Relaxed surfaces of HfZr (P-6m2)

Miller indices refer to the conventional cell with roughly a = 5.0 Å, c = 6.2 Å. A slab's termination, or an adsorbate's site, needn't be the most stable one. Unless it was free, the lattice is the bulk crystal's, which may come from another functional.

A (11-20) slab with Zr8 beyond the crystal's formula (11 Hf and 19 Zr atoms), relaxed in r2SCAN:
30
Lattice="6.2333 0 0 0 8.6616 0 0 0 25.0015" pbc="T T F"
Zr 0 1.439 7.513
Zr 3.116 1.435 7.529
Zr 0 7.23 7.543
Zr 3.116 7.208 7.527
Zr 1.571 4.308 7.64
Hf 4.664 4.311 7.721
Hf 1.566 0.009 9.929
Hf 4.667 0.013 9.926
Zr 0.005 2.876 9.994
Hf 3.112 2.881 9.996
Zr 0.005 5.788 9.985
Zr 3.112 5.785 9.994
Zr 0 1.429 12.501
Zr 3.117 1.43 12.501
Hf 1.571 4.345 12.501
Hf 4.662 4.348 12.501
Zr 0 7.241 12.501
Hf 3.116 7.247 12.501
Zr 0.005 2.876 15.008
Hf 3.112 2.881 15.006
Zr 0.005 5.788 15.017
Zr 3.112 5.785 15.007
Hf 1.566 0.009 15.073
Hf 4.667 0.013 15.075
Hf 4.664 4.311 17.281
Zr 1.571 4.308 17.362
Zr 0 1.439 17.488
Zr 3.116 1.435 17.472
Zr 0 7.23 17.459
Zr 3.116 7.208 17.475

A (11-20) slab with Zr12 beyond the crystal's formula (24 Hf and 36 Zr atoms), relaxed in r2SCAN:
60
Lattice="8.6616 0 0 0 12.4666 0 0 0 25.0015" pbc="T T F"
Zr 1.789 6.231 7.035
Zr 7.165 3.168 7.547
Zr 7.55 6.233 7.542
Zr 1.412 12.464 7.519
Zr 7.205 0.003 7.557
Zr 1.398 3.277 7.566
Zr 1.39 9.184 7.572
Zr 7.177 9.299 7.556
Zr 4.271 10.896 7.634
Hf 4.274 1.585 7.71
Hf 4.311 4.668 7.699
Hf 4.318 7.784 7.705
Hf 8.659 1.562 9.912
Zr 2.8 6.233 9.922
Zr 5.836 6.232 9.921
Hf 8.654 10.903 9.916
Hf 2.863 3.114 10.01
Zr 5.754 3.111 10.016
Hf 8.645 4.644 9.972
Hf 8.643 7.821 9.976
Hf 2.867 9.357 10.005
Zr 5.748 9.361 10.013
Zr 2.864 12.462 10.001
Zr 5.76 12.462 9.981
Zr 1.398 -0.001 12.501
Zr 7.211 0 12.501
Hf 4.327 1.57 12.501
Zr 1.41 3.108 12.501
Hf 7.237 3.106 12.501
Hf 4.331 4.681 12.501
Zr 1.444 6.231 12.501
Zr 7.177 6.232 12.501
Hf 4.33 7.79 12.501
Zr 1.415 9.358 12.501
Hf 7.236 9.361 12.501
Hf 4.323 10.894 12.501
Hf 2.863 3.114 14.991
Zr 5.754 3.111 14.986
Hf 8.645 4.644 15.029
Hf 8.643 7.821 15.026
Hf 2.867 9.357 14.997
Zr 5.748 9.361 14.989
Zr 2.864 12.462 15
Zr 5.76 12.462 15.02
Hf 8.659 1.562 15.09
Zr 2.8 6.233 15.08
Zr 5.836 6.232 15.08
Hf 8.654 10.903 15.086
Hf 4.274 1.585 17.291
Hf 4.311 4.668 17.303
Hf 4.318 7.784 17.297
Zr 7.205 0.003 17.444
Zr 1.398 3.277 17.436
Zr 1.39 9.184 17.43
Zr 7.177 9.299 17.446
Zr 4.271 10.896 17.367
Zr 7.165 3.168 17.455
Zr 7.55 6.233 17.46
Zr 1.412 12.464 17.483
Zr 1.789 6.231 17.967

A (11-20) slab with Zr12 beyond the crystal's formula (9 Hf and 21 Zr atoms), relaxed in r2SCAN:
30
Lattice="6.2333 0 0 0 8.6616 0 0 0 25.0015" pbc="T T F"
Zr 0 1.416 7.521
Zr 3.117 1.413 7.539
Zr 3.117 7.231 7.539
Zr 0 7.254 7.546
Zr 1.571 4.31 7.653
Zr 4.662 4.31 7.653
Hf 1.566 0.01 9.942
Hf 4.667 0.01 9.942
Zr 0 2.877 9.984
Hf 3.117 2.881 9.989
Zr 0 5.787 9.974
Zr 3.117 5.782 9.988
Zr 0 1.436 12.501
Zr 3.117 1.436 12.501
Hf 1.571 4.344 12.501
Hf 4.662 4.344 12.501
Zr 0 7.233 12.501
Hf 3.117 7.243 12.501
Zr 0 2.877 15.017
Hf 3.117 2.881 15.013
Zr 0 5.787 15.028
Zr 3.117 5.782 15.013
Hf 1.566 0.01 15.059
Hf 4.667 0.01 15.059
Zr 1.571 4.31 17.349
Zr 4.662 4.31 17.349
Zr 0 1.416 17.481
Zr 3.117 1.413 17.463
Zr 3.117 7.231 17.463
Zr 0 7.254 17.455

A (11-20) slab with Zr4 beyond the crystal's formula (13 Hf and 17 Zr atoms), relaxed in r2SCAN:
30
Lattice="6.2333 0 0 0 8.6616 0 0 0 25.0015" pbc="T T F"
Zr 0 1.456 7.504
Zr 3.117 1.457 7.517
Zr 0 7.211 7.534
Zr 3.117 7.188 7.514
Hf 1.571 4.311 7.715
Hf 4.662 4.311 7.715
Hf 1.566 0.012 9.912
Hf 4.667 0.012 9.912
Zr 0 2.874 10
Hf 3.117 2.877 10.001
Zr 0 5.793 9.992
Zr 3.117 5.789 10
Zr 0 1.424 12.501
Zr 3.117 1.427 12.501
Hf 1.571 4.347 12.501
Hf 4.663 4.347 12.501
Zr 0 7.244 12.501
Hf 3.117 7.251 12.501
Zr 0 2.874 15.001
Hf 3.117 2.877 15
Zr 0 5.793 15.01
Zr 3.117 5.789 15.001
Hf 1.566 0.012 15.09
Hf 4.667 0.012 15.09
Hf 1.571 4.311 17.286
Hf 4.662 4.311 17.286
Zr 0 1.456 17.497
Zr 3.117 1.457 17.484
Zr 0 7.211 17.468
Zr 3.117 7.188 17.487

A (11-20) slab (30 Hf and 30 Zr atoms), relaxed in r2SCAN:
60
Lattice="8.6616 0 0 0 12.4666 0 0 0 30.0023" pbc="T T F"
Zr 7.239 1.593 9.938
Zr 7.237 4.722 9.934
Zr 1.268 0.03 10.046
Zr 1.263 6.28 10.043
Hf 7.243 7.847 9.976
Hf 7.244 10.931 9.978
Zr 1.338 3.157 10.078
Zr 1.292 9.388 10.078
Hf 4.149 1.611 10.187
Hf 4.15 4.701 10.188
Hf 4.164 7.839 10.191
Hf 4.166 10.94 10.191
Zr 5.983 0.036 12.269
Zr 5.977 3.156 12.307
Zr 5.98 6.275 12.269
Zr 5.973 9.389 12.305
Zr 2.955 0.04 12.478
Hf 2.974 3.157 12.505
Zr 2.95 6.272 12.475
Hf 2.966 9.389 12.494
Hf 0.134 1.606 12.556
Hf 0.131 4.705 12.555
Hf 0.13 7.839 12.56
Hf 0.132 10.938 12.561
Zr 1.572 0.043 15.001
Zr 7.29 0.041 15.001
Hf 4.469 1.612 15.001
Zr 1.558 3.156 15.001
Hf 7.304 3.155 15.001
Hf 4.466 4.7 15.001
Zr 1.576 6.269 15.001
Zr 7.291 6.27 15.001
Hf 4.462 7.845 15.001
Zr 1.564 9.388 15.001
Hf 7.301 9.389 15.001
Hf 4.461 10.933 15.001
Hf 0.134 1.606 17.447
Hf 0.131 4.705 17.447
Hf 0.13 7.839 17.442
Hf 0.132 10.938 17.441
Zr 2.955 0.04 17.525
Hf 2.974 3.157 17.497
Zr 2.95 6.272 17.527
Hf 2.966 9.389 17.508
Zr 5.983 0.036 17.733
Zr 5.977 3.156 17.695
Zr 5.98 6.275 17.733
Zr 5.973 9.389 17.697
Hf 4.149 1.611 19.816
Hf 4.15 4.701 19.815
Hf 4.164 7.839 19.811
Hf 4.166 10.94 19.811
Zr 1.338 3.157 19.924
Zr 1.292 9.388 19.924
Zr 1.268 0.03 19.956
Zr 1.263 6.28 19.959
Hf 7.243 7.847 20.026
Hf 7.244 10.931 20.025
Zr 7.239 1.593 20.065
Zr 7.237 4.722 20.069

A (11-20) slab with Hf4 beyond the crystal's formula (17 Hf and 13 Zr atoms), relaxed in r2SCAN:
30
Lattice="6.2333 0 0 0 8.6616 0 0 0 30.0023" pbc="T T F"
Zr 4.551 1.34 9.9
Hf 1.46 1.339 9.991
Hf 3.005 7.298 10.114
Zr 6.129 7.336 10.052
Hf 1.464 4.419 10.184
Hf 4.548 4.437 10.186
Hf 3.006 2.612 12.279
Zr 6.134 2.62 12.288
Zr 3.005 5.615 12.504
Zr 6.123 5.641 12.465
Hf 1.461 8.469 12.57
Hf 4.561 8.483 12.551
Zr 3.013 1.299 15.001
Zr 6.123 1.308 15.001
Hf 1.458 4.142 15.001
Hf 4.559 4.148 15.001
Hf 3.014 7.037 15.001
Zr 6.122 7.021 15.001
Hf 1.461 8.469 17.432
Zr 3.005 5.615 17.498
Zr 6.123 5.641 17.538
Hf 4.561 8.483 17.451
Hf 3.006 2.612 17.724
Zr 6.134 2.62 17.714
Hf 1.464 4.419 19.819
Hf 4.548 4.437 19.816
Hf 3.005 7.298 19.888
Hf 1.46 1.339 20.011
Zr 6.129 7.336 19.95
Zr 4.551 1.34 20.102

A (11-20) slab with Zr2 beyond the crystal's formula (28 Hf and 30 Zr atoms), relaxed in r2SCAN:
58
Lattice="8.6616 0 0 0 12.4666 0 0 0 25.0015" pbc="T T F"
Zr 1.491 3.117 7.543
Hf 7.272 3.117 7.564
Zr 1.376 6.311 7.593
Zr 7.276 6.571 7.649
Zr 0.842 9.35 7.599
Zr 7.276 12.129 7.649
Zr 1.376 12.389 7.593
Hf 4.384 1.578 7.721
Hf 4.384 4.655 7.721
Hf 4.211 7.72 7.702
Hf 4.211 10.98 7.702
Zr 6.065 9.35 9.561
Hf 8.659 1.575 9.909
Hf 8.659 4.658 9.909
Hf 2.934 9.35 9.877
Zr 2.894 0.043 10.008
Hf 2.911 3.117 10.002
Zr 5.798 3.117 10.016
Zr 2.894 6.19 10.008
Zr 5.774 6.304 9.992
Zr 5.774 12.396 9.992
Hf 0.063 7.776 10.085
Hf 0.063 10.923 10.085
Zr 7.235 0.027 12.501
Zr 1.431 0.07 12.501
Hf 4.354 1.562 12.501
Zr 1.444 3.117 12.501
Hf 7.281 3.117 12.501
Hf 4.354 4.671 12.501
Zr 1.431 6.163 12.501
Zr 7.235 6.206 12.501
Hf 4.314 7.821 12.501
Zr 1.492 9.35 12.501
Hf 7.097 9.35 12.501
Hf 4.314 10.879 12.501
Hf 0.063 7.776 14.916
Hf 0.063 10.923 14.916
Zr 2.894 0.043 14.993
Hf 2.911 3.117 14.999
Zr 5.798 3.117 14.985
Zr 2.894 6.19 14.993
Zr 5.774 6.304 15.009
Zr 5.774 12.396 15.009
Hf 8.659 1.575 15.093
Hf 8.659 4.658 15.093
Hf 2.934 9.35 15.125
Zr 6.065 9.35 15.441
Hf 4.384 1.578 17.281
Hf 4.384 4.655 17.281
Hf 4.211 7.72 17.3
Hf 4.211 10.98 17.3
Hf 7.272 3.117 17.437
Zr 1.376 6.311 17.408
Zr 7.276 6.571 17.353
Zr 0.842 9.35 17.403
Zr 7.276 12.129 17.353
Zr 1.376 12.389 17.408
Zr 1.491 3.117 17.459

A (11-20) slab with Hf2 beyond the crystal's formula (30 Hf and 28 Zr atoms), relaxed in r2SCAN:
58
Lattice="8.6616 0 0 0 12.4666 0 0 0 25.0015" pbc="T T F"
Zr 1.355 6.233 7.547
Zr 7.209 6.233 7.54
Zr 0.152 0 7.557
Zr 1.325 2.996 7.62
Zr 1.325 9.47 7.62
Hf 4.228 1.696 7.702
Hf 7.173 2.863 7.686
Hf 4.279 4.657 7.711
Hf 4.279 7.81 7.711
Hf 7.173 9.604 7.686
Hf 4.228 10.77 7.702
Zr 6.014 0 9.505
Zr 2.729 0 9.685
Hf 8.583 4.673 9.933
Hf 8.583 7.793 9.933
Hf 2.827 3.131 10.021
Zr 5.679 3.074 10.036
Zr 2.814 6.233 9.989
Zr 5.715 6.233 9.988
Hf 2.827 9.335 10.021
Zr 5.679 9.393 10.036
Hf 8.64 1.6 10.068
Hf 8.64 10.867 10.068
Zr 1.499 0 12.501
Zr 6.991 0 12.501
Hf 4.243 1.553 12.501
Hf 7.16 3.139 12.501
Zr 1.35 3.167 12.501
Hf 4.269 4.657 12.501
Zr 1.364 6.233 12.501
Zr 7.169 6.233 12.501
Hf 4.269 7.81 12.501
Zr 1.35 9.299 12.501
Hf 7.16 9.328 12.501
Hf 4.243 10.914 12.501
Hf 8.64 1.6 14.934
Hf 8.64 10.867 14.934
Hf 2.827 3.131 14.981
Zr 5.679 3.074 14.966
Zr 2.814 6.233 15.012
Zr 5.715 6.233 15.013
Hf 2.827 9.335 14.981
Zr 5.679 9.393 14.966
Hf 8.583 4.673 15.068
Hf 8.583 7.793 15.068
Zr 2.729 0 15.316
Zr 6.014 0 15.496
Hf 4.228 1.696 17.299
Hf 7.173 2.863 17.315
Hf 4.279 4.657 17.291
Hf 4.279 7.81 17.291
Hf 7.173 9.604 17.315
Hf 4.228 10.77 17.299
Zr 0.152 0 17.445
Zr 1.325 2.996 17.381
Zr 1.325 9.47 17.381
Zr 1.355 6.233 17.455
Zr 7.209 6.233 17.461

A (11-20) slab with Hf12 beyond the crystal's formula (36 Hf and 24 Zr atoms), relaxed in r2SCAN:
60
Lattice="8.6616 0 0 0 12.4666 0 0 0 25.0015" pbc="T T F"
Zr 1.759 3.117 7.093
Zr 7.153 0.033 7.537
Zr 7.153 6.2 7.537
Hf 1.476 9.35 7.504
Hf 1.434 0.117 7.567
Hf 7.473 3.117 7.555
Hf 1.434 6.116 7.567
Hf 7.149 9.35 7.556
Hf 4.316 1.568 7.715
Hf 4.316 4.665 7.715
Hf 4.244 7.807 7.717
Hf 4.244 10.893 7.717
Hf 8.647 1.543 9.933
Hf 2.829 3.117 9.936
Zr 5.836 3.117 9.945
Hf 8.647 4.69 9.933
Hf 0.002 7.805 9.862
Hf 0.002 10.895 9.862
Zr 2.867 0 10.033
Zr 2.867 6.233 10.033
Zr 5.761 6.244 10.018
Hf 2.864 9.35 10.026
Zr 5.762 9.35 10.009
Zr 5.761 12.456 10.018
Hf 4.333 1.588 12.501
Zr 1.439 3.117 12.501
Hf 7.202 3.117 12.501
Hf 4.333 4.645 12.501
Zr 1.403 6.243 12.501
Zr 7.25 6.246 12.501
Hf 4.333 7.802 12.501
Zr 1.387 9.35 12.501
Hf 7.224 9.35 12.501
Hf 4.333 10.898 12.501
Zr 1.403 12.457 12.501
Zr 7.25 12.454 12.501
Zr 2.867 0 14.968
Zr 2.867 6.233 14.968
Zr 5.761 6.244 14.984
Hf 2.864 9.35 14.975
Zr 5.762 9.35 14.992
Zr 5.761 12.456 14.984
Hf 8.647 1.543 15.068
Hf 2.829 3.117 15.066
Zr 5.836 3.117 15.056
Hf 8.647 4.69 15.068
Hf 0.002 7.805 15.139
Hf 0.002 10.895 15.139
Hf 4.316 1.568 17.286
Hf 4.316 4.665 17.286
Hf 4.244 7.807 17.284
Hf 4.244 10.893 17.284
Hf 1.434 0.117 17.434
Hf 7.473 3.117 17.447
Hf 1.434 6.116 17.434
Hf 7.149 9.35 17.445
Zr 7.153 0.033 17.464
Zr 7.153 6.2 17.464
Hf 1.476 9.35 17.498
Zr 1.759 3.117 17.909

A (11-20) slab with Hf12 beyond the crystal's formula (36 Hf and 24 Zr atoms), relaxed in r2SCAN:
60
Lattice="8.6616 0 0 0 12.4666 0 0 0 25.0015" pbc="T T F"
Zr 1.816 6.233 7.008
Zr 1.457 0 7.477
Hf 7.15 0 7.542
Zr 7.574 6.233 7.519
Hf 7.133 3.143 7.564
Hf 1.433 3.274 7.578
Hf 1.433 9.192 7.578
Hf 7.133 9.323 7.564
Hf 4.297 1.573 7.717
Hf 4.317 4.657 7.715
Hf 4.317 7.81 7.715
Hf 4.297 10.894 7.717
Hf 8.652 1.564 9.861
Hf 8.633 4.63 9.943
Zr 2.792 6.233 9.914
Zr 5.844 6.233 9.911
Hf 8.633 7.836 9.943
Hf 8.652 10.902 9.861
Zr 2.854 0 10.02
Zr 5.759 0 10.007
Hf 2.86 3.112 10.027
Zr 5.742 3.112 10.042
Hf 2.86 9.354 10.027
Zr 5.742 9.354 10.042
Zr 1.363 0 12.501
Zr 7.208 0 12.501
Hf 4.308 1.573 12.501
Zr 1.391 3.106 12.501
Hf 7.239 3.099 12.501
Hf 4.311 4.684 12.501
Zr 1.432 6.233 12.501
Zr 7.169 6.233 12.501
Hf 4.311 7.782 12.501
Zr 1.391 9.361 12.501
Hf 7.239 9.367 12.501
Hf 4.308 10.894 12.501
Zr 2.854 0 14.982
Zr 5.759 0 14.995
Hf 2.86 3.112 14.975
Zr 5.742 3.112 14.96
Hf 2.86 9.354 14.975
Zr 5.742 9.354 14.96
Hf 8.652 1.564 15.141
Hf 8.633 4.63 15.059
Zr 2.792 6.233 15.088
Zr 5.844 6.233 15.09
Hf 8.633 7.836 15.059
Hf 8.652 10.902 15.141
Hf 4.297 1.573 17.284
Hf 4.317 4.657 17.287
Hf 4.317 7.81 17.287
Hf 4.297 10.894 17.284
Hf 7.133 3.143 17.437
Hf 1.433 3.274 17.423
Hf 1.433 9.192 17.423
Hf 7.133 9.323 17.437
Zr 1.457 0 17.525
Hf 7.15 0 17.46
Zr 7.574 6.233 17.482
Zr 1.816 6.233 17.993

A (11-20) slab with Zr2 beyond the crystal's formula (13 Hf and 15 Zr atoms), relaxed in r2SCAN:
28
Lattice="6.2333 0 0 0 8.6616 0 0 0 25.0015" pbc="T T F"
Zr 3.117 0.228 7.573
Zr 0 1.514 7.721
Hf 1.438 4.396 7.726
Hf 4.796 4.396 7.726
Zr 0 7.359 7.721
Zr 3.117 6.064 9.629
Hf 3.117 2.786 9.666
Hf 1.556 0.095 10.088
Hf 4.678 0.095 10.088
Zr 0 2.996 10.084
Zr 0 5.857 10.059
Zr 0 1.528 12.501
Zr 3.117 1.665 12.501
Hf 1.606 4.433 12.501
Hf 4.627 4.433 12.501
Hf 3.117 7.169 12.501
Zr 0 7.299 12.501
Hf 1.556 0.095 14.914
Hf 4.678 0.095 14.914
Zr 0 2.996 14.917
Zr 0 5.857 14.943
Hf 3.117 2.786 15.336
Zr 3.117 6.064 15.372
Zr 0 1.514 17.28
Hf 1.438 4.396 17.276
Hf 4.796 4.396 17.276
Zr 0 7.359 17.28
Zr 3.117 0.228 17.429

A (11-20) slab with Hf2 beyond the crystal's formula (15 Hf and 13 Zr atoms), relaxed in r2SCAN:
28
Lattice="6.2333 0 0 0 8.6616 0 0 0 25.0015" pbc="T T F"
Zr 0 8.442 7.556
Zr 3.117 1.31 7.694
Hf 1.697 4.251 7.735
Hf 4.536 4.251 7.735
Hf 3.117 7.14 7.73
Zr 0 2.584 9.624
Zr 0 5.873 9.635
Hf 3.117 2.809 10.062
Zr 3.117 5.659 10.088
Hf 1.59 8.57 10.059
Hf 4.644 8.57 10.059
Zr 3.117 1.348 12.501
Zr 0 1.487 12.501
Hf 1.539 4.233 12.501
Hf 4.694 4.233 12.501
Zr 0 6.977 12.501
Hf 3.117 7.141 12.501
Hf 3.117 2.809 14.94
Zr 3.117 5.659 14.914
Hf 1.59 8.57 14.942
Hf 4.644 8.57 14.942
Zr 0 2.584 15.378
Zr 0 5.873 15.366
Zr 3.117 1.31 17.307
Hf 1.697 4.251 17.267
Hf 4.536 4.251 17.267
Hf 3.117 7.14 17.271
Zr 0 8.442 17.446

A (11-20) slab with Zr6 beyond the crystal's formula (24 Hf and 30 Zr atoms), relaxed in r2SCAN:
54
Lattice="8.6616 0 0 0 12.4666 0 0 0 27.5019" pbc="T T F"
Zr 0.112 9.3 7.866
Zr 1.509 11.96 7.904
Zr 7.339 11.986 7.874
Hf 2.713 9.485 9.817
Zr 6.004 9.476 9.788
Hf 2.878 3.139 9.949
Zr 5.88 3.153 9.898
Zr 2.881 6.279 9.92
Zr 5.877 6.281 9.913
Hf 0.05 1.499 10.048
Zr 5.793 0.092 10.118
Zr 2.933 0.093 10.196
Hf 0.061 4.688 10.187
Hf 0.037 10.933 10.263
Hf 0.061 7.83 10.358
Hf 4.392 7.83 12.241
Hf 4.394 4.715 12.28
Hf 4.398 1.678 12.397
Hf 4.397 10.912 12.371
Zr 1.504 3.138 12.479
Hf 7.265 3.136 12.458
Zr 1.51 6.228 12.522
Zr 7.26 6.231 12.514
Hf 7.206 9.366 12.531
Zr 1.442 0.065 12.586
Zr 7.294 0.06 12.582
Zr 1.555 9.369 12.558
Zr 2.963 0.06 14.92
Zr 5.773 0.065 14.915
Zr 5.886 9.369 14.944
Hf 2.934 3.136 15.044
Zr 5.835 3.138 15.023
Zr 2.929 6.231 14.988
Zr 5.841 6.228 14.98
Hf 2.876 9.366 14.971
Hf 0.067 1.678 15.105
Hf 0.066 10.912 15.131
Hf 0.064 4.715 15.222
Hf 0.061 7.83 15.261
Hf 4.392 7.83 17.144
Hf 4.368 10.933 17.239
Zr 7.264 0.093 17.306
Hf 4.391 4.688 17.315
Zr 1.462 0.092 17.384
Hf 4.381 1.499 17.454
Hf 7.208 3.139 17.553
Zr 1.549 3.153 17.604
Zr 1.546 6.281 17.589
Zr 7.212 6.279 17.582
Zr 1.673 9.476 17.714
Hf 7.044 9.485 17.685
Zr 4.443 9.3 19.636
Zr 3.008 11.986 19.627
Zr 5.839 11.96 19.598

A (11-20) slab with Hf8 beyond the crystal's formula (19 Hf and 11 Zr atoms), relaxed in r2SCAN:
30
Lattice="6.2333 0 0 0 8.6616 0 0 0 25.0015" pbc="T T F"
Hf 0 1.481 7.506
Hf 3.117 1.503 7.502
Zr 0 7.182 7.508
Hf 3.117 7.183 7.543
Hf 1.573 4.275 7.733
Hf 4.66 4.275 7.733
Hf 1.569 0.017 9.869
Hf 4.665 0.017 9.869
Zr 0 2.874 10.022
Hf 3.117 2.878 10.024
Zr 0 5.795 9.998
Zr 3.117 5.791 10.009
Zr 0 1.421 12.501
Zr 3.117 1.414 12.501
Hf 1.571 4.357 12.501
Hf 4.662 4.357 12.501
Zr 0 7.262 12.501
Hf 3.117 7.257 12.501
Zr 0 2.874 14.979
Hf 3.117 2.878 14.978
Zr 0 5.795 15.003
Zr 3.117 5.791 14.992
Hf 1.569 0.017 15.133
Hf 4.665 0.017 15.133
Hf 1.573 4.275 17.269
Hf 4.66 4.275 17.269
Hf 0 1.481 17.496
Hf 3.117 1.503 17.499
Zr 0 7.182 17.494
Hf 3.117 7.183 17.459
